Relaxed surfaces of Hg2BeTe3 (Cc)

Miller indices refer to the conventional cell with roughly a = 7.6 Å, b = 13.2 Å, c = 7.6 Å, beta = 108.8°. A slab's termination, or an adsorbate's site, needn't be the most stable one. Unless it was free, the lattice is the bulk crystal's, which may come from another functional.

A (010) slab (4 Be, 8 Hg and 12 Te atoms), relaxed in r2SCAN+rVV10 with the first 8 atoms held:
24
Lattice="7.5297 0 0 -2.4075 7.1693 0 0 0 25.6537" pbc="T T F"
Te -0.984 6.432 11.597
Be 3.792 0.025 11.747
Te 3.758 2.46 11.854
Hg -1.201 3.63 11.886
Te 2.448 6.347 13.768
Hg -2.391 7.138 13.933
Hg 2.578 3.553 14.168
Te -0.113 2.762 14.333
Te 3.643 2.814 6.888
Te -1.485 6.499 7.475
Hg 3.46 0.302 8.02
Hg 5.981 3.791 7.966
Hg 2.714 3.574 9.42
Be 0.059 0.002 9.639
Te 0.1 2.454 9.686
Te 2.8 6.396 9.882
Te -1.16 6.038 16.192
Hg 1.454 7.12 16.307
Be -1.148 3.617 16.391
Te 4.01 2.812 16.503
Be 2.323 3.858 17.826
Hg 7.159 0.302 17.961
Te 0.136 2.989 18.379
Te 2.482 6.065 18.715

A (010) slab (4 Be, 8 Hg and 12 Te atoms), relaxed in r2SCAN+rVV10:
24
Lattice="7.5297 0 0 -2.4075 7.1693 0 0 0 25.8047" pbc="T T F"
Te 0.266 2.831 6.985
Te 2.487 6.057 7.118
Hg 7.221 0.248 7.869
Be 2.278 3.791 7.851
Hg -1.079 3.524 9.333
Te 3.745 2.73 9.364
Hg 1.48 7.059 9.535
Te -1.215 6.278 9.93
Te 0.066 2.406 11.716
Hg 2.636 3.585 11.849
Be -2.317 7.138 11.939
Te 2.823 6.4 11.965
Te -0.942 6.4 13.84
Be 1.448 7.138 13.866
Hg -1.129 3.585 13.955
Te 3.83 2.406 14.088
Te 2.55 6.278 15.874
Hg -2.285 7.059 16.27
Te -0.02 2.73 16.441
Hg 2.686 3.524 16.472
Hg 3.456 0.248 17.936
Be 6.043 3.791 17.954
Te -1.277 6.057 18.687
Te 4.031 2.831 18.819

A (101) slab (10 Be, 20 Hg and 30 Te atoms), relaxed in r2SCAN+rVV10 with the first 12 atoms held:
60
Lattice="12.2535 0 0 0 13.2751 0 0 0 23.5177" pbc="T T F"
Te 4.661 7.761 11.536
Te 10.788 12.152 11.536
Te 4.399 3.036 11.719
Te 10.526 3.601 11.719
Hg 9.192 9.839 11.731
Hg 3.065 10.074 11.731
Be 3.04 1.016 11.784
Hg 9.135 1.155 11.785
Hg 3.008 5.483 11.785
Be 9.166 5.622 11.784
Te 10.745 7.503 11.982
Te 4.618 12.41 11.982
Te 10.846 7.745 6.914
Te 4.72 12.168 6.914
Te 10.662 3.03 7.049
Te 4.535 3.607 7.049
Te 4.826 7.443 7.488
Te 10.952 12.469 7.488
Hg 3.436 1.183 7.814
Hg 9.563 5.454 7.814
Hg 3.509 9.855 7.847
Hg 9.636 10.058 7.847
Be 9.627 1.12 7.992
Be 3.501 5.518 7.992
Te 7.695 1.113 9.346
Te 1.568 5.524 9.346
Hg 12.199 3.205 9.41
Hg 6.073 3.433 9.41
Be 6.124 7.654 9.548
Hg 12.03 7.78 9.458
Te 7.431 9.728 9.521
Te 1.305 10.185 9.521
Hg 5.903 12.133 9.458
Be 12.251 12.258 9.548
Te 1.534 0.889 9.833
Te 7.661 5.749 9.833
Te 1.592 1.089 13.738
Te 7.719 5.549 13.738
Te 1.286 9.733 13.921
Te 7.413 10.179 13.921
Hg 6 3.332 14.045
Hg 12.127 3.305 14.045
Be 12.232 7.665 14.047
Be 6.105 12.248 14.047
Te 7.604 0.942 14.14
Te 1.477 5.696 14.14
Hg 5.942 7.745 14.053
Hg 12.069 12.167 14.053
Be 9.481 1.011 15.616
Be 3.354 5.626 15.616
Hg 3.454 9.908 15.627
Hg 9.581 10.004 15.627
Hg 3.585 1.257 15.662
Hg 9.711 5.381 15.662
Te 11.062 7.741 16.179
Te 4.935 12.171 16.179
Te 10.656 2.916 16.435
Te 4.529 3.721 16.435
Te 4.551 7.493 16.46
Te 10.678 12.42 16.46

A (33-1) slab (10 Be, 20 Hg and 30 Te atoms), relaxed in r2SCAN+rVV10 with the first 12 atoms held:
60
Lattice="7.6391 0 0 -0.1841 21.4164 0 0 0 23.447" pbc="T T F"
Te 0.802 2.867 11.51
Te 5.765 20.373 11.558
Hg 0.892 0.068 11.727
Hg 3.506 3.626 11.694
Hg 6.106 7.196 11.742
Be 5.88 17.887 11.697
Hg 1.004 10.778 11.843
Te 1.201 13.58 11.79
Be 3.522 14.319 11.786
Te 3.668 16.807 11.796
Te 3.39 6.439 11.92
Te 5.935 10.009 11.937
Te 3.062 16.995 6.882
Te 3.767 6.468 7.138
Te 0.477 13.061 7.088
Te 0.737 3.012 7.346
Te 6.113 9.624 7.302
Te 5.622 20.826 7.343
Hg 2.789 14.397 7.787
Hg 5.382 18.109 7.845
Be 0.417 10.84 7.946
Hg 0.679 0.316 8.006
Hg 3.28 3.869 7.968
Be 5.788 7.354 8
Be 7.288 3.586 9.441
Te 7.205 6.074 9.415
Hg 2.228 7.088 9.409
Te 2.032 9.903 9.374
Be 4.913 0.025 9.517
Hg 4.732 10.764 9.458
Hg 7.322 14.302 9.489
Hg 2.299 17.763 9.487
Te 5.066 2.514 9.618
Te 2.418 20.619 9.612
Te 4.581 13.552 9.735
Te 7.149 17.12 9.728
Te 4.64 13.249 13.704
Te 7.106 17.119 13.676
Hg 4.978 0.064 14.011
Te -0.017 6.5 13.994
Be 2.322 7.184 14.016
Te 2.489 9.678 13.977
Be 4.727 10.758 13.958
Te 4.814 2.884 14.084
Hg 7.53 3.71 14.084
Hg 7.276 14.294 14.086
Hg 2.19 17.802 14.055
Te 2.069 20.67 14.068
Be 3.177 3.832 15.478
Be 0.861 0.421 15.566
Hg 5.542 7.508 15.563
Hg 0.648 10.998 15.56
Hg 3.186 14.603 15.616
Hg 5.679 18.424 15.671
Te 3.199 6.161 16.057
Te 5.689 10.204 16.119
Te 1.263 2.666 16.286
Te 6.247 21.015 16.403
Te 0.765 13.588 16.536
Te 3.358 17.197 16.54

A (22-1) slab (8 Be, 16 Hg and 24 Te atoms), relaxed in r2SCAN+rVV10 with the first 18 atoms held:
48
Lattice="7.6391 0 0 -1.3706 14.4772 0 0 0 26.743" pbc="T T F"
Te 2.203 0.443 11.102
Te 5.884 11.328 11.237
Hg 0.949 12.105 11.304
Te 3.392 7.469 11.876
Hg 5.974 8.593 11.875
Be 3.507 5.033 12.389
Te 1.295 3.98 12.651
Be 1.149 1.519 13.018
Te 6.467 0.789 13.133
Hg 4.9 12.505 13.61
Te 2.191 11.758 13.818
Hg 2.363 8.949 14.052
Te -0.354 8.227 14.342
Te 4.697 4.635 14.477
Hg -0.237 5.413 14.544
Te 2.205 0.776 15.116
Hg 4.788 1.901 15.115
Be 0.95 12.817 15.629
Te 5.751 10.828 7.023
Te 3.224 7.27 7.621
Te 0.711 3.506 7.714
Hg 0.555 10.913 7.972
Hg 5.735 8.173 8.171
Te 4.432 14.181 8.451
Hg 3.064 4.631 8.578
Hg 0.51 1.071 9.004
Be 4.849 11.89 9.077
Te 2.666 10.668 9.55
Be 2.4 8.154 9.727
Te 0.058 7.411 9.915
Hg -0.066 4.511 10.241
Te 4.785 3.935 10.586
Hg 4.994 1.046 10.755
Te 6.331 11.759 15.893
Te 3.89 8.531 16.342
Be 6.204 9.278 16.29
Te 1.052 4.863 16.984
Hg 3.679 5.787 16.977
Hg 4.391 13.296 17.278
Te 6.301 1.534 17.501
Hg 1.536 1.985 17.655
Hg 1.816 9.83 17.686
Te 1.839 12.573 17.9
Be -0.517 6.159 18.171
Te -0.509 8.546 18.416
Be 4.787 2.797 18.885
Te 5.224 5.147 19.186
Te 2.952 1.822 19.909
